Relaxed structures from a DFT study of these cases:
- (2,4-dimethylpentadienyl)(ethylcyclopentadienyl)ruthenium adsorbed on a full inhibitor layer of butylphosphonic acid (bound by BuPO3H2 + OH* → PC4H10O3* + H2O; 0.7 per nm²) on methylated amorphous SiO2 (a model of SiOCH), with 2.8 Si-CH3 and 1.4 OH per nm²
- the reaction [C4H9O3P]H* + Ru(EtCp)(dmpd) → [C4H9O3P]Ru(EtCp)* + Hdmpd (Ru(EtCp)(dmpd) = (2,4-dimethylpentadienyl)(ethylcyclopentadienyl)ruthenium) at a full inhibitor layer of butylphosphonic acid (bound by BuPO3H2 + OH* → PC4H10O3* + H2O; 0.7 per nm²) on methylated amorphous SiO2 (a model of SiOCH), with 2.8 Si-CH3 and 1.4 OH per nm²
- the reaction O-H* + Ru(EtCp)(dmpd) → O-Ru(EtCp)* + Hdmpd (Ru(EtCp)(dmpd) = (2,4-dimethylpentadienyl)(ethylcyclopentadienyl)ruthenium) at a full inhibitor layer of butylphosphonic acid (bound by BuPO3H2 + OH* → PC4H10O3* + H2O; 0.7 per nm²) on methylated amorphous SiO2 (a model of SiOCH), with 2.8 Si-CH3 and 1.4 OH per nm²

They can include metastable forms and reference structures, such as a clean host or a free molecule. Learned potentials proposed many of the starting structures, and made any amorphous part.

A slab (C15H37O58PRuSi29), relaxed in r2SCAN+rVV10 with the first 34 atoms held:
141
Lattice="12.0481 0 0 -0.1842 12.0409 0 0 0 30" pbc="T T F"
H 6.495 8.504 6
H 1.397 2.37 6.221
H 5.891 4.253 6.189
H 11.44 11.547 6.235
O 0.269 11.591 6.618
O 0.771 2.226 6.933
O 8.161 3.645 7.092
H 10.633 4.226 7.212
Si 6.606 3.958 7.436
Si 6.571 8.685 7.449
Si 0.771 0.764 7.654
O 7.192 10.182 7.744
H 2.94 4.14 7.884
Si 9.444 3.98 8.027
O 5.941 2.668 8.148
O 7.549 7.546 8.092
O 5.076 8.57 8.086
O 2.237 0.405 8.21
O 6.488 5.182 8.481
O 9.145 0.083 8.704
O 11.695 0.874 8.784
O 9.067 5.368 8.81
O 3.884 10.753 8.875
O 9.703 2.679 8.951
Si 7.654 6.183 8.968
Si 7.948 10.878 9.001
Si 3.326 0.06 9.346
Si 10.2 1.178 9.301
Si 4.285 9.267 9.312
O 8.806 9.659 9.647
O 2.968 8.441 9.835
O 6.863 11.426 10.101
O 5.329 9.28 10.562
O 2.308 11.819 10.685
Si 3.03 4.286 9.316
O 3.092 5.884 9.418
O 4.482 1.153 9.659
Si 5.367 2.507 9.662
O 4.379 3.728 10.004
O 1.8 3.58 10.102
O 7.331 6.384 10.541
Si 2.88 7.003 10.527
O 6.543 2.641 10.779
O 10.351 1.1 10.906
O 1.408 6.735 11.154
Si 9.184 9.478 11.209
O 10.662 10.02 11.497
Si 1.344 3.283 11.633
O 11.773 3.258 11.563
O 4.136 7.026 11.569
O 9.028 7.95 11.644
O 9.064 3.2 11.721
Si 7.091 11.496 11.732
Si 10.466 2.381 11.902
Si 5.01 8.371 11.916
O 7.933 0.887 12.047
Si 7.628 2.472 11.967
Si 7.731 7.029 11.967
Si 1.979 0.268 12.132
O 8.151 10.347 12.099
O 2.001 1.9 12.178
O 0.284 11.817 12.332
O 6.443 7.908 12.494
O 1.812 4.557 12.556
Si 1.201 6.072 12.616
Si 11.381 10.621 12.806
O 5.898 11.33 12.83
O 4.087 9.188 12.968
O 8.153 6.018 13.139
O 11.753 5.977 13.218
O 2.701 11.484 13.18
O 10.665 1.884 13.422
H 4.43 4.652 13.36
O 0.146 9.363 13.42
O 7.151 2.895 13.461
O 1.914 7.197 13.57
O 10.314 11.291 13.848
Si 3.332 10.227 13.956
H 9.985 8.354 14.096
H 8.318 8.89 14.142
Si 1.062 8.376 14.318
Si 10.189 0.733 14.438
C 4.267 4.848 14.41
Si 5.838 11.455 14.493
H 4.449 7.093 14.558
C 9.045 8.261 14.641
Si 8.585 6.475 14.685
O 8.649 1.024 14.792
Si 7.331 2.009 14.829
O 6.063 0.993 14.893
Si 11.557 6.028 14.868
O 2.224 9.406 14.872
C 4.294 6.141 15.042
O 4.4 10.856 14.974
O 1.402 1.1 15.071
O 9.999 5.748 15.128
H 3.924 2.792 15.243
H 8.081 10.63 15.244
O 0.074 7.549 15.314
H 0.25 3.751 15.36
C 4.007 3.857 15.414
H 6.785 9.456 15.527
C 7.039 10.516 15.511
H 1.571 4.895 15.599
H 9.214 8.646 15.648
C 0.499 4.748 15.733
O 7.47 6.017 15.708
Ru 5.811 4.949 15.802
O 11.01 0.871 15.857
H 1.15 10.645 15.922
P 0.504 0.596 16.122
H 8.259 3.811 16.272
O 0.352 11.053 16.303
C 7.501 3.031 16.354
C 4.106 5.944 16.455
H 6.904 10.9 16.528
C 3.919 4.527 16.667
H 6.533 3.43 16.774
H 0.288 4.783 16.805
H 2.869 11.82 17.04
H 2.026 7.644 17.126
H 4.552 7.904 17.119
H 2.635 2.218 17.248
H 7.81 2.352 17.156
H 4.98 1.263 17.461
C 4.073 7.001 17.507
H 3.78 4.062 17.631
C 0.777 1.297 17.751
H 0.232 2.244 17.781
C 3.134 0.28 18.009
C 2.266 1.534 18.015
C 2.644 7.314 17.961
C 4.601 0.61 18.252
H 5.03 11.748 18.258
H 2.17 6.429 18.391
H 4.667 6.671 18.364
H 0.327 0.632 18.493
H 2.643 8.101 18.716
H 2.587 11.614 18.763
H 2.373 2.044 18.979
H 4.741 1.119 19.209

A slab (C8H29O58PSi29), relaxed in r2SCAN+rVV10 with the first 34 atoms held:
125
Lattice="12.0481 0 0 -0.1842 12.0409 0 0 0 25" pbc="T T F"
H 6.495 8.504 6
H 1.397 2.37 6.221
H 5.891 4.253 6.189
H 11.44 11.547 6.236
O 0.269 11.591 6.618
O 0.771 2.226 6.933
O 8.161 3.645 7.092
H 10.633 4.226 7.212
Si 6.606 3.958 7.436
Si 6.571 8.685 7.449
Si 0.771 0.764 7.654
O 7.192 10.182 7.744
H 2.94 4.14 7.884
Si 9.444 3.98 8.027
O 5.941 2.668 8.148
O 7.549 7.546 8.092
O 5.076 8.57 8.086
O 2.237 0.405 8.21
O 6.488 5.182 8.481
O 9.145 0.083 8.704
O 11.695 0.874 8.784
O 9.067 5.368 8.81
O 3.884 10.753 8.875
O 9.703 2.679 8.951
Si 7.654 6.183 8.968
Si 7.948 10.878 9.001
Si 3.326 0.06 9.347
Si 10.2 1.178 9.301
Si 4.285 9.267 9.312
O 8.806 9.659 9.647
O 2.968 8.441 9.835
O 6.863 11.426 10.101
O 5.329 9.28 10.562
O 2.308 11.819 10.685
Si 3.013 4.297 9.33
O 3.002 5.892 9.466
O 4.471 1.165 9.661
Si 5.363 2.516 9.666
O 4.383 3.748 9.988
O 1.804 3.589 10.148
O 7.31 6.459 10.518
Si 2.845 7.023 10.579
O 6.537 2.627 10.797
O 10.325 1.094 10.905
Si 9.201 9.485 11.216
O 1.403 6.794 11.289
O 11.73 3.267 11.539
O 10.676 10.032 11.501
O 4.137 7.025 11.575
Si 1.303 3.314 11.667
O 9.02 7.97 11.719
Si 7.091 11.473 11.714
Si 10.463 2.349 11.917
O 9.035 3.165 11.861
Si 4.974 8.391 11.911
Si 7.574 2.42 12.027
Si 7.681 7.088 11.954
Si 2.001 0.289 12.135
O 7.933 0.854 12.061
O 8.171 10.354 12.097
O 1.965 1.924 12.216
O 0.307 11.838 12.345
O 6.412 7.959 12.516
O 1.693 4.576 12.637
O 5.858 11.278 12.738
Si 1.155 6.12 12.753
Si 11.428 10.613 12.808
O 3.985 9.24 12.859
O 8.013 5.965 13.04
O 0.265 9.367 13.323
O 2.725 11.596 13.259
O 10.747 1.844 13.416
O 11.697 6.114 13.36
O 7.048 2.776 13.518
O 1.924 7.175 13.736
H 9.211 3.894 13.762
Si 3.361 10.264 13.946
O 10.373 11.265 13.884
Si 1.129 8.473 14.366
Si 5.952 11.267 14.404
Si 10.271 0.724 14.47
O 9.127 4.266 14.65
Si 8.496 5.775 14.588
H 7.057 9.144 14.713
H 8.27 10.414 14.719
O 8.735 1.038 14.821
O 6.191 0.751 14.916
Si 7.335 1.896 14.897
Si 11.31 6.454 14.948
O 2.299 9.463 14.886
O 4.527 10.715 14.943
O 9.72 6.792 14.968
C 7.267 10.16 15.051
H 6.201 5.554 15.42
O 0.069 7.827 15.4
C 7.096 6.094 15.732
H 6.863 7.161 15.721
O 11.14 0.935 15.828
H 11.428 4.131 15.757
H 0.882 5.017 16.063
C 11.84 5.092 16.061
H 7.234 10.173 16.143
O 0.409 11.021 16.082
H 1.332 10.95 16.354
C 7.171 2.805 16.48
H 6.313 3.477 16.463
H 8.061 3.37 16.743
H 7.331 5.819 16.76
H 9.894 10.491 16.778
P 11.812 0.036 16.954
H 11.528 5.289 17.089
H 6.981 2.06 17.256
H 9.02 0.67 17.539
C 10.268 11.1 17.608
O 0.564 0.806 17.904
C 9.15 11.932 18.241
H 10.7 10.405 18.335
H 8.277 11.287 18.389
H 10.616 1.135 19.441
H 8.345 2.204 19.473
C 9.717 0.529 19.573
C 8.589 1.376 20.143
H 7.68 0.786 20.283
H 9.8 11.778 20.281
H 8.86 1.802 21.11

A slab (C22H49O58PRuSi29), relaxed in r2SCAN+rVV10 with the first 34 atoms held:
160
Lattice="12.0481 0 0 -0.1842 12.0409 0 0 0 30" pbc="T T F"
H 6.495 8.504 6
H 1.397 2.37 6.221
H 5.891 4.253 6.189
H 11.44 11.547 6.236
O 0.269 11.591 6.618
O 0.771 2.226 6.933
O 8.161 3.645 7.092
H 10.633 4.226 7.212
Si 6.606 3.958 7.436
Si 6.571 8.685 7.449
Si 0.771 0.764 7.654
O 7.192 10.182 7.744
H 2.94 4.14 7.884
Si 9.444 3.98 8.027
O 5.941 2.668 8.148
O 7.549 7.546 8.092
O 5.076 8.57 8.086
O 2.237 0.405 8.21
O 6.488 5.182 8.481
O 9.145 0.083 8.704
O 11.695 0.874 8.784
O 9.067 5.368 8.81
O 3.884 10.753 8.875
O 9.703 2.679 8.951
Si 7.654 6.183 8.968
Si 7.948 10.878 9.001
Si 3.326 0.06 9.346
Si 10.2 1.178 9.301
Si 4.285 9.267 9.312
O 8.806 9.659 9.647
O 2.968 8.441 9.835
O 6.863 11.426 10.101
O 5.329 9.28 10.562
O 2.308 11.819 10.685
Si 3.013 4.298 9.332
O 3.003 5.892 9.47
O 4.472 1.165 9.663
Si 5.365 2.516 9.667
O 4.384 3.748 9.989
O 1.804 3.592 10.155
O 7.305 6.463 10.515
Si 2.844 7.024 10.582
O 6.543 2.634 10.796
O 10.322 1.088 10.906
Si 9.201 9.484 11.216
O 1.403 6.794 11.293
O 11.728 3.254 11.543
O 10.676 10.031 11.499
O 4.132 7.03 11.583
Si 1.3 3.311 11.671
O 9.015 7.97 11.721
Si 7.091 11.471 11.71
Si 10.471 2.329 11.936
O 9.043 3.151 11.891
Si 7.672 7.09 11.95
Si 4.967 8.399 11.915
Si 7.572 2.417 12.031
Si 2.004 0.289 12.136
O 7.928 0.852 12.057
O 8.174 10.357 12.099
O 1.969 1.925 12.222
O 0.311 11.833 12.335
O 6.407 7.962 12.514
O 1.675 4.573 12.647
O 5.852 11.272 12.725
Si 1.141 6.12 12.754
Si 11.437 10.607 12.803
O 3.983 9.255 12.858
O 7.994 5.958 13.03
O 11.674 6.127 13.344
O 0.271 9.36 13.309
O 2.735 11.611 13.264
O 10.783 1.819 13.43
O 7.033 2.767 13.52
H 9.212 3.899 13.74
O 1.907 7.156 13.754
O 10.402 11.248 13.902
Si 3.349 10.269 13.958
Si 1.126 8.473 14.368
Si 5.959 11.237 14.386
Si 10.292 0.707 14.492
O 9.143 4.274 14.629
Si 8.481 5.77 14.575
H 7.079 9.113 14.553
O 8.744 1.028 14.781
H 8.271 10.386 14.772
O 6.217 0.717 14.911
Si 7.346 1.878 14.888
Si 11.28 6.479 14.926
O 2.298 9.45 14.871
O 4.531 10.712 14.943
O 9.689 6.809 14.952
C 7.252 10.091 15.005
H 3.368 1.263 15.395
H 6.207 5.466 15.431
O 0.038 7.846 15.389
H 11.48 4.141 15.695
C 7.076 6.057 15.722
H 6.794 7.112 15.682
O 11.099 0.9 15.884
C 11.816 5.119 16.041
H 0.859 5.123 16.103
H 7.145 9.992 16.088
C 3.424 1.495 16.449
C 7.206 2.773 16.48
H 6.278 3.344 16.536
H 10.196 10.148 16.494
O 0.781 11.35 16.465
H 1.808 2.998 16.703
H 8.05 3.425 16.679
H 7.33 5.822 16.756
P 11.574 11.999 17.006
H 5.011 0.092 17.147
C 2.596 2.404 17.142
H 11.431 5.274 17.051
H 8.452 11.847 17.064
H 2.417 9.128 17.245
H 7.16 2.012 17.263
C 4.27 0.834 17.386
C 10.309 10.778 17.385
C 8.95 11.295 17.868
Ru 2.228 0.405 17.991
H 0.871 9.464 18.002
H 4.542 10.018 18.059
H 8.322 10.419 18.066
O 0.063 0.816 18.202
C 1.926 9.312 18.2
H 10.76 10.15 18.16
C 2.923 2.334 18.557
H 1.127 4.551 18.567
C 3.981 1.376 18.679
H 2.041 8.405 18.81
H 9.614 1.092 18.892
C 2.596 10.463 18.901
H 7.081 0.699 18.997
C 4.081 10.214 19.031
C 9.174 0.118 19.125
H 0.318 3.072 19.091
C 1.049 3.828 19.38
H 4.614 11.031 19.515
H 4.479 1.127 19.606
H 4.233 9.317 19.645
C 7.786 0.291 19.728
C 2.403 3.192 19.667
H 3.141 3.978 19.872
C 1.962 11.274 19.87
H 9.661 11.701 19.857
H 0.251 9.082 20.066
H 7.199 11.371 20.061
H 0.681 4.359 20.259
C -0.074 9.994 20.543
C 0.642 11.127 20.507
H 2.643 11.817 20.527
H 7.799 0.965 20.586
H 0.179 1.125 20.555
H 2.351 2.583 20.574
H 11.041 9.956 21.094
C 0.357 0.304 21.252
H 11.489 0.105 21.807
H 1.122 0.632 21.963

A slab (C15H37O58PRuSi29), relaxed in r2SCAN+rVV10 with the first 34 atoms held:
141
Lattice="12.0481 0 0 -0.1842 12.0409 0 0 0 30" pbc="T T F"
H 6.495 8.504 6
H 1.397 2.37 6.221
H 5.891 4.253 6.189
H 11.44 11.547 6.235
O 0.269 11.591 6.618
O 0.771 2.226 6.933
O 8.161 3.645 7.092
H 10.633 4.226 7.212
Si 6.606 3.958 7.436
Si 6.571 8.685 7.449
Si 0.771 0.764 7.654
O 7.192 10.182 7.744
H 2.94 4.14 7.884
Si 9.444 3.98 8.027
O 5.941 2.668 8.148
O 7.549 7.546 8.092
O 5.076 8.57 8.086
O 2.237 0.405 8.21
O 6.488 5.182 8.481
O 9.145 0.083 8.704
O 11.695 0.874 8.784
O 9.067 5.368 8.81
O 3.884 10.753 8.875
O 9.703 2.679 8.951
Si 7.654 6.183 8.968
Si 7.948 10.878 9.001
Si 3.326 0.06 9.346
Si 10.2 1.178 9.301
Si 4.285 9.267 9.312
O 8.806 9.659 9.647
O 2.968 8.441 9.835
O 6.863 11.426 10.101
O 5.329 9.28 10.562
O 2.308 11.819 10.685
Si 3.01 4.297 9.332
O 3.005 5.891 9.475
O 4.475 1.164 9.663
Si 5.365 2.518 9.669
O 4.38 3.747 9.989
O 1.799 3.59 10.15
O 7.304 6.465 10.515
Si 2.849 7.025 10.585
O 6.536 2.649 10.809
O 10.328 1.085 10.902
Si 9.205 9.483 11.214
O 1.412 6.794 11.302
O 10.689 10.013 11.487
O 11.732 3.256 11.555
O 4.135 7.038 11.587
Si 1.306 3.305 11.67
O 9.014 7.971 11.721
Si 7.095 11.472 11.712
Si 10.475 2.324 11.93
O 9.05 3.152 11.888
Si 4.965 8.409 11.924
O 7.935 0.856 12.027
Si 7.577 2.417 12.033
Si 7.668 7.096 11.95
Si 2.015 0.287 12.14
O 8.191 10.367 12.099
O 1.973 1.921 12.216
O 0.325 11.815 12.324
O 6.408 7.974 12.515
O 1.699 4.563 12.643
O 5.871 11.281 12.748
Si 1.167 6.106 12.758
Si 11.476 10.571 12.78
O 3.987 9.252 12.888
O 7.985 5.967 13.033
O 0.319 9.318 13.262
O 2.752 11.604 13.251
O 10.781 1.778 13.41
O 11.704 6.117 13.353
O 7.068 2.742 13.541
H 9.215 3.917 13.667
O 1.949 7.133 13.762
O 10.471 11.188 13.921
Si 3.348 10.282 13.98
Si 1.159 8.45 14.349
Si 5.959 11.242 14.412
Si 10.297 0.651 14.453
O 9.199 4.28 14.564
Si 8.507 5.761 14.565
O 8.737 0.897 14.709
H 6.984 9.081 14.653
H 8.25 10.299 14.715
Si 7.404 1.832 14.894
Si 11.298 6.468 14.931
O 9.708 6.808 14.947
O 2.277 9.469 14.896
O 6.226 0.721 14.951
C 7.235 10.074 15.03
O 4.527 10.724 14.965
H 4.331 2.58 15.437
O 0.062 7.844 15.376
H 6.257 5.392 15.467
C 7.118 6.004 15.741
H 6.807 7.05 15.717
H 11.392 4.155 15.774
O 11.021 0.915 15.878
O 1.445 0.313 15.998
H 0.855 5.025 16.064
C 11.815 5.117 16.063
H 7.195 10.041 16.121
C 4.137 2.549 16.499
C 7.487 2.715 16.497
H 8.449 3.205 16.624
H 6.687 3.44 16.631
H 11.767 10.092 16.631
H 9.423 10.836 16.717
P 0.15 0.394 16.797
H 7.404 5.767 16.767
H 2.986 4.443 16.857
H 4.981 0.574 17.113
H 11.509 5.332 17.089
Ru 2.398 1.71 17.321
H 7.369 1.961 17.279
C 3.411 3.535 17.26
C 4.48 1.488 17.387
C 11.467 10.827 17.383
C 9.966 10.711 17.658
O 0.363 1.401 17.917
H 7.384 11.699 17.938
H 9.756 9.687 17.987
H 0.007 10.617 18.282
H 9.824 0.681 18.365
C 3.326 3.107 18.628
C 3.97 1.828 18.69
H 1.672 5.397 18.664
C 9.42 11.698 18.683
H 0.701 3.938 18.906
C 7.918 11.534 18.879
H 7.67 10.526 19.223
C 1.431 4.602 19.373
H 7.711 0.202 19.609
H 4.034 1.208 19.573
H 9.942 11.562 19.636
C 2.675 3.817 19.77
H 3.405 4.489 20.238
H 0.972 5.068 20.247
H 2.414 3.073 20.528
